Relaxed surfaces of ScTaO4 (P2/c)

Miller indices refer to the conventional cell with roughly a = 4.8 Å, b = 5.7 Å, c = 5.1 Å, beta = 91.4°. A slab's termination, or an adsorbate's site, needn't be the most stable one. Unless it was free, the lattice is the bulk crystal's, which may come from another functional.

A (011) slab (24 O, 6 Sc and 6 Ta atoms), relaxed in r2SCAN:
36
Lattice="4.8065 0 0 -0.1262 7.6469 0 0 0 25.9835" pbc="T T F"
O 3.314 1.308 7.511
O 1.223 6.064 7.92
Sc 4.629 7.56 7.885
O 3.195 3.992 8.393
Ta 2.525 2.246 8.932
O 1.019 0.996 9.088
Ta 2.194 5.371 9.325
O 3.612 6.752 9.344
O 1.204 3.647 9.795
O 3.608 1.858 10.36
Sc 4.802 0.089 10.938
O 1.238 6.22 10.881
O 3.326 4.822 11.228
Sc 4.745 3.333 11.378
O 1.082 1.558 11.907
O 3.291 7.457 12.401
Ta 2.273 5.617 12.644
O 0.988 4.25 12.9
O 3.566 2.577 13.083
Ta 2.281 1.21 13.339
O 1.137 7.017 13.583
O 3.472 5.269 14.077
Sc 4.615 3.494 14.605
O 1.228 2.005 14.755
Sc 4.559 6.738 15.045
O 3.316 0.607 15.102
O 0.946 4.969 15.623
O 3.351 3.18 16.188
O 0.942 0.075 16.639
Ta 2.361 1.456 16.658
O 3.535 5.831 16.896
Ta 2.029 4.581 17.052
O 1.359 2.835 17.59
O 3.331 0.763 18.063
Sc 4.605 6.914 18.099
O 1.24 5.519 18.472

A (212) slab (56 O, 14 Sc and 14 Ta atoms), relaxed in r2SCAN:
84
Lattice="7.1017 0 0 3.3385 11.893 0 0 0 27.9866" pbc="T T F"
O 6.041 0.992 7.548
O 4.216 7.8 7.844
O 7.218 11.175 8.038
O 3.801 10.644 8.45
Ta 9.055 11.451 8.456
Sc 5.551 11.518 8.948
O 8.994 9.06 9.037
O 6.553 6.37 9.175
Ta 3.828 8.729 9.242
O 1.345 1.469 9.467
Sc 7.327 8.16 9.584
O 4.199 4.638 9.698
O 5.753 9.4 9.8
O 7.969 4.312 10.237
Ta 5.981 4.927 10.211
O 5.585 0.183 10.251
Sc 2.566 5.509 10.45
O 3.694 7.299 10.586
O 5.99 2.889 10.726
Ta 0.828 2.379 10.948
O 6.31 11.846 10.851
Sc 4.341 1.655 11.071
O 8.179 7.145 11.171
O 3.97 10.099 11.415
O 2.682 2.763 11.606
O 5.722 5.607 11.912
O 7.827 9.794 11.891
Ta 5.825 10.311 11.865
Sc 9.468 11.135 12.029
O 0.427 0.972 12.207
O 2.956 5.403 12.406
Sc 4.253 7.127 12.552
O 5.912 8.369 12.571
O 4.805 0.819 12.816
Ta 7.875 7.922 12.853
O 7.785 3.637 12.988
O 2.653 8.206 13.345
Ta 2.522 3.846 13.443
O 5.646 11.057 13.57
O 4.534 3.444 13.656
Sc 6.193 4.71 13.787
O 7.552 6.403 13.94
O 9.99 10.934 14.047
Sc 0.909 0.734 14.2
O 2.568 2 14.331
O 4.794 6.28 14.417
Ta 4.58 1.598 14.543
O 7.788 9.131 14.641
O 6.419 1.806 14.999
Ta 9.666 9.415 15.133
O 2.297 4.625 15.17
O 4.528 8.968 15.416
Sc 6.187 10.21 15.435
O 4.146 0.04 15.581
O 6.675 4.472 15.779
Sc 8.073 6.202 15.958
Ta 4.615 7.026 16.122
O 2.613 7.543 16.095
O 4.718 11.73 16.075
O 4.42 2.681 16.381
O 6.47 7.237 16.571
O 9.363 10.191 16.815
Sc 2.761 3.789 16.916
Ta 6.274 3.064 17.039
O 4.13 5.491 17.136
O 1.112 2.555 17.261
O 6.746 10.038 17.4
Sc 7.874 11.828 17.537
O 6.234 1.131 17.749
O 1.516 5.261 17.736
Ta 1.121 0.517 17.776
O 4.687 7.937 18.186
O 2.902 0.806 18.288
Sc 3.113 9.177 18.402
O 5.757 3.974 18.52
Ta 6.613 8.607 18.745
O 3.887 10.967 18.811
O 8.548 8.277 18.95
Sc 4.889 5.819 19.038
Ta 8.487 5.886 19.531
O 6.639 6.692 19.537
O 3.222 6.162 19.948
O 6.224 9.537 20.143
O 8.162 4.452 20.439

A (123) slab (64 O, 16 Sc and 16 Ta atoms), relaxed in r2SCAN:
96
Lattice="9.0998 0 0 1.6534 11.0475 0 0 0 28.1011" pbc="T T F"
O 4.476 9.809 7.622
O 7.15 7.94 8.138
Sc 5.111 7.999 8.327
O 2.406 1.57 8.568
O 3.282 7.129 8.75
O 8.489 10.321 9.147
Ta 4.497 10.903 9.125
O 9.525 6.749 9.301
Ta 8.435 8.374 9.397
O 4.637 3.632 9.513
Sc 2.64 3.211 9.753
O 5.207 9.119 9.877
O 10.409 8.857 10.117
O 4.275 0.588 10.21
Sc 6.208 0.778 10.213
O 0.593 3.224 10.153
Ta 2.148 6.969 10.17
O 5.489 6.286 10.265
O 6.901 2.666 10.679
Ta 5.746 4.503 10.734
O 2.515 5.14 10.766
O 3.468 10.927 10.803
O 7.549 8.032 10.995
Sc 10.596 10.432 11.273
O 7.63 4.939 11.441
Sc 5.349 8.035 11.514
Ta 8.619 3.14 11.598
O 3.309 7.806 11.618
O 2.797 2.462 11.653
O 8.544 10.741 11.764
Ta 3.199 0.674 12.177
O 8.969 1.328 12.197
O 10.086 6.973 12.239
O 4.862 4.178 12.337
Sc 8.073 6.685 12.487
O 5.798 9.92 12.457
Sc 2.74 4.39 12.708
O 4.931 1.219 12.905
O 0.713 4.023 12.962
O 5.989 6.851 13.095
O 1.774 9.709 13.075
Ta 2.222 7.852 13.414
Ta 7.546 10.363 13.357
O 7.488 3.189 13.608
O 2.207 0.378 13.714
O 8.038 8.594 13.685
O 3.203 6.082 13.805
Sc 5.491 2.918 13.954
Sc 9.151 0.545 14.147
O 3.993 8.428 14.296
O 3.336 3.085 14.387
O 8.258 5.916 14.416
O 7.154 0.274 14.493
Ta 8.75 4.147 14.744
Ta 4.973 6.658 14.687
O 5.422 4.801 15.026
O 1.207 7.659 15.006
O 6.483 10.487 15.139
O 0.611 2.244 15.196
Sc 4.456 10.12 15.393
O 1.398 4.59 15.644
Sc 8.222 7.825 15.614
O 2.333 10.332 15.764
O 5.673 2.135 15.904
Ta 2.343 2.789 15.924
O 6.209 7.538 15.862
O 7.752 3.769 16.337
O 2.746 1 16.448
Ta 6.023 0.323 16.503
O 3.887 6.704 16.483
Sc 1.847 6.475 16.587
O 8.665 9.572 16.66
Sc 5.7 4.078 16.828
O 8.747 6.478 17.106
O 3.727 3.583 17.298
O 4.681 9.37 17.335
O 7.741 0.797 17.422
Ta 10.55 10.007 17.367
O 1.707 8.224 17.836
O 4.949 0.239 17.948
Sc 8.434 2.685 17.888
O 1.268 2.874 17.891
Ta 5.048 7.541 17.931
O 5.886 5.653 17.984
O 1.988 5.391 18.224
Sc 2.903 0.251 18.348
O 2.558 10.878 18.588
Ta 7.861 6.136 18.704
O 6.77 7.761 18.8
Ta 2.699 3.608 18.976
O 7.806 4.19 18.954
O 3.914 7.381 19.351
O 3.137 1.893 19.533
Sc 2.085 6.511 19.774
O 9.145 6.57 19.963
O 2.72 4.701 20.48

A (21-1) slab (40 O, 10 Sc and 10 Ta atoms), relaxed in r2SCAN:
60
Lattice="7.6479 0 0 0.8969 8.9205 0 0 0 24.8438" pbc="T T F"
O 4.611 6.676 7.402
O 4.062 1.404 7.467
O 1.961 2.896 8.117
Ta 4.592 8.575 8.075
O 6.917 3.742 8.191
O 2.645 7.977 8.271
Sc 5.921 5.447 8.356
Sc 2.859 5.988 8.576
O 4.198 4.386 8.684
O 6.263 8.183 8.783
Ta 3.679 2.568 9.114
Ta 0.56 3.101 9.357
O 1.127 5.257 9.455
O 3.204 0.594 9.677
O 0.146 1.255 9.714
O 6.155 5.903 10.24
Sc 2.334 8.652 10.228
O 5.203 2.212 10.264
Sc 6.004 0.28 10.44
O 3.497 6.715 10.353
O 2.421 2.991 10.56
O 8.299 7.624 10.832
O 7.493 3.771 11.15
Ta 8.012 5.768 11.236
Ta 4.813 6.26 11.672
O 5.466 8.284 11.658
O 4.418 4.461 12.005
O 1.821 0.363 12.189
Sc 5.873 2.977 12.241
O 6.723 1.063 12.39
O 1.743 5.344 12.454
Sc 2.593 3.43 12.603
O 6.644 6.044 12.655
O 4.047 1.946 12.838
Ta 3.652 0.147 13.172
O 3.897 7.043 13.186
Ta 0.453 0.638 13.608
O 0.973 2.636 13.694
O 1.063 7.703 14.012
O 6.044 3.416 14.284
Sc 2.462 6.127 14.403
O 5.865 8.612 14.491
O 2.311 0.503 14.603
O 3.263 4.195 14.579
Sc 7.028 6.676 14.616
O 0.672 5.152 15.13
O 5.262 5.812 15.167
O 7.339 1.149 15.388
Ta 7.905 3.306 15.487
Ta 4.786 3.838 15.73
O 3.099 7.145 16.061
O 4.267 2.021 16.16
Sc 5.606 0.419 16.267
Sc 2.545 0.96 16.488
O 6.718 7.351 16.573
O 1.548 2.665 16.653
O 6.504 3.511 16.726
Ta 4.77 6.752 16.769
O 4.403 5.003 17.377
O 4.751 8.651 17.442

A (001) slab (16 O, 4 Sc and 4 Ta atoms), relaxed in r2SCAN:
24
Lattice="4.8065 0 0 0 5.6896 0 0 0 24.4578" pbc="T T F"
O 1.411 2.419 7.562
O 1.347 5.218 7.594
Sc 0.236 1.003 8.391
Ta 2.205 3.86 8.467
O 3.783 4.965 9.021
O 3.476 2.236 9.331
O 1.344 3.577 10.104
O 1.127 0.74 10.176
Ta 2.475 1.867 10.949
Sc 4.652 4.75 10.889
O 3.635 0.663 11.774
O 3.378 3.466 11.887
O 1.302 2.223 12.571
O 1.045 5.026 12.684
Ta 2.205 3.823 13.508
Sc 0.029 0.939 13.569
O 3.554 4.95 14.281
O 3.336 2.113 14.354
O 1.204 3.454 15.127
O 0.897 0.725 15.437
Ta 2.475 1.829 15.991
Sc 4.444 4.686 16.067
O 3.334 0.472 16.864
O 3.269 3.27 16.896

A (211) slab (48 O, 12 Sc and 12 Ta atoms), relaxed in r2SCAN:
72
Lattice="7.6479 0 0 -0.7382 9.0698 0 0 0 26.7846" pbc="T T F"
O 3.743 3.302 7.141
O 4.708 7.037 7.254
O 1.797 6.839 7.471
Sc 3.583 5.148 7.601
O 1.821 0.921 8.143
O 6.427 0.911 8.09
Ta 5.103 8.261 8.524
Sc 3.434 2.187 8.648
Ta 1.518 8.11 8.689
O 5.15 4.922 8.823
O 3.282 8.961 8.824
O 2.444 4.218 9.135
Sc 0.219 1.48 9.342
O -0.402 8.162 9.262
O -0.127 3.535 9.78
O 1.893 6.8 10.227
O 4.96 7.452 10.24
O 4.849 2.557 10.295
Ta 1.182 4.875 10.352
Ta 5.638 4.345 10.452
O 1.909 1.549 10.675
O 7.085 5.734 10.874
O 6.834 0.748 11.125
Sc 6.728 7.736 11.327
O 4.247 5.165 11.509
Sc 3.56 7.215 11.654
O 4.072 0.185 11.841
O 1.62 4.308 12.029
Ta 5.456 1.582 12.122
O 6.245 3.379 12.309
Ta 2.269 1.078 12.424
O 0.72 8.357 12.413
O 3.662 2.444 12.873
O 5.354 7.404 12.879
Sc 3.462 4.459 13.249
O 0.916 1.98 13.429
O 2.658 6.485 13.356
Sc 0.112 4.006 13.536
O 5.868 1.062 13.906
O -0.088 6.022 13.912
O 2.854 0.109 14.372
Ta 1.305 7.388 14.36
O 4.977 5.087 14.476
Ta 5.766 6.883 14.663
O 1.954 4.158 14.756
O -0.499 8.281 14.943
Sc 0.014 1.251 15.13
O 6.974 3.301 15.276
Sc 4.494 0.73 15.458
O 4.387 7.717 15.659
O 4.137 2.732 15.911
O 1.665 6.916 16.11
Ta 5.584 4.12 16.333
Ta 2.391 3.591 16.433
O 6.262 1.014 16.545
O 6.372 5.909 16.489
O 1.681 1.666 16.558
O 3.701 4.931 17.005
Sc 3.355 6.985 17.443
O 3.976 0.304 17.522
O 1.13 4.248 17.65
O 6.072 3.544 17.962
O -0.446 8.574 17.961
Ta 2.055 0.356 18.095
Sc 0.14 6.278 18.136
Ta 6.119 0.204 18.26
O 1.753 7.544 18.642
O 4.795 7.554 18.694
Sc -0.009 3.318 19.184
O 1.777 1.626 19.314
O 6.513 1.429 19.531
O -0.17 5.164 19.644

A (131) slab (56 O, 14 Sc and 14 Ta atoms), relaxed in r2SCAN:
84
Lattice="7.1017 0 0 2.9137 11.8315 0 0 0 29.2742" pbc="T T F"
O 1.561 0.794 7.279
Ta 0.991 0.464 8.878
O 3.713 10.403 8.935
O 6.199 1.069 9.022
O 7.575 9.97 9.128
Sc 4.535 0.082 9.296
O 4.339 2.786 9.592
O 0.953 2.479 9.779
O 2.712 0.572 9.871
Ta 6.143 2.887 10.197
Sc 3.896 9.044 10.318
O 6.474 4.673 10.381
O 7.322 7.389 10.477
Sc 2.689 2.954 10.704
O 4.119 7.018 10.682
Ta 7.457 9.165 10.808
O 5.575 9.758 11.156
O 9.329 9.218 11.375
O 7.523 11.427 11.372
O 3.669 11.79 11.406
Sc 7.437 5.805 11.755
O 5.808 2.226 11.902
Ta 5.489 11.717 11.878
O 3.752 4.351 11.982
O 2.979 1.72 12.251
Ta 3.996 6.222 12.331
O 1.096 3.875 12.409
Sc 6.213 0.291 12.585
O 2.096 6.679 12.639
O 5.885 6.116 12.942
O 7.389 8.839 12.923
O 4.067 8.192 13.19
Sc 4.294 2.87 13.471
Ta 2.171 8.664 13.469
O 5.293 11.021 13.605
O 9.586 10.508 13.811
O 0.483 1.343 13.897
O 4.803 0.885 14.105
Ta 0.824 3.214 14.128
Sc 5.717 9.038 14.125
O 5.959 3.652 14.361
O 3.993 5.66 14.54
O 2.684 3.14 14.734
O 7.82 5.148 14.913
Ta 5.853 5.586 15.147
Sc 3.873 11.593 15.149
O 8.976 7.914 15.169
O 6.194 7.456 15.378
O 7.107 10.124 15.463
O 4.297 9.61 15.669
Ta 4.506 0.136 15.805
Sc 2.383 5.93 15.803
O 2.61 0.608 16.084
O 0.792 2.683 16.332
O 9.303 11.792 16.351
O 4.581 2.12 16.635
Sc 7.566 8.508 16.689
Ta 2.681 2.578 16.943
O 5.581 4.925 16.866
O 3.698 7.079 17.023
O 2.924 4.449 17.292
O 7.971 6.574 17.372
Ta 4.102 8.914 17.396
Sc 6.342 2.995 17.519
O 5.922 8.841 17.869
O 9.17 9.205 17.902
O 7.364 11.413 17.9
O 4.016 10.873 18.118
Ta 9.235 11.466 18.466
O 2.558 1.782 18.592
Sc 3.988 5.846 18.57
O 6.457 1.411 18.797
O 7.305 4.126 18.894
Sc 5.694 11.587 18.956
Ta 7.636 5.912 19.077
O 3.965 8.228 19.403
O 5.724 6.321 19.495
O 2.338 6.014 19.682
Sc 9.243 8.718 19.978
O 9.117 10.661 20.146
O 7.58 7.731 20.252
O 5.878 10.229 20.339
Ta 5.686 8.336 20.396
O 5.116 8.006 21.995

A (121) slab (40 O, 10 Sc and 10 Ta atoms), relaxed in r2SCAN:
60
Lattice="7.1017 0 0 -0.4248 8.9554 0 0 0 27.8091" pbc="T T F"
O 1.033 8.627 7.258
Ta 0.505 8.601 8.904
O 6.1 0.221 8.985
O 4.265 2.106 9.237
O 0.284 6.778 9.323
Sc 4.08 8.136 9.435
O 0.889 1.734 9.459
O 4.152 6.186 9.633
O 6.441 4.001 9.705
Ta 6.063 2.214 9.806
O 2.266 8.8 9.858
Sc 2.614 2.321 10.331
Sc 0.326 5.426 10.729
O 3.746 3.893 11.393
Ta 4.034 5.751 11.432
O 0.265 8.515 11.497
O 5.758 1.804 11.599
O 2.135 6.378 11.581
O 4.142 8.008 11.551
O 1.104 3.558 11.791
O 2.96 1.32 12.026
O 5.91 5.848 11.968
Ta 2.065 8.398 11.958
Sc 6.161 0.007 12.611
Sc 4.291 2.655 13.036
Ta 0.779 3.211 13.583
O 4.006 5.783 13.591
O 0.446 1.334 13.699
O 5.937 3.698 13.741
O 1.908 8.082 13.809
O 4.769 0.873 14
O 0.74 5.257 14.068
O 6.231 7.622 14.11
O 2.671 3.173 14.218
Ta 5.898 5.745 14.226
Sc 2.386 6.301 14.773
Sc 0.516 8.948 15.199
O 0.767 3.107 15.841
O 3.717 7.635 15.783
Ta 4.612 0.557 15.851
O 5.573 5.398 16.018
O 4.542 2.578 16.228
O 0.919 7.151 16.21
O 6.412 0.44 16.312
O 2.535 0.947 16.258
Ta 2.643 3.204 16.377
O 2.931 5.062 16.416
Sc 6.351 3.53 17.08
Sc 4.063 6.634 17.478
O 4.411 0.155 17.951
Ta 0.614 6.741 18.003
O 0.236 4.955 18.104
O 2.524 2.77 18.177
Sc 2.597 0.82 18.374
O 5.788 7.222 18.351
O 6.392 2.178 18.487
O 2.412 6.849 18.572
O 0.576 8.735 18.824
Ta 6.172 0.355 18.905
O 5.644 0.328 20.551
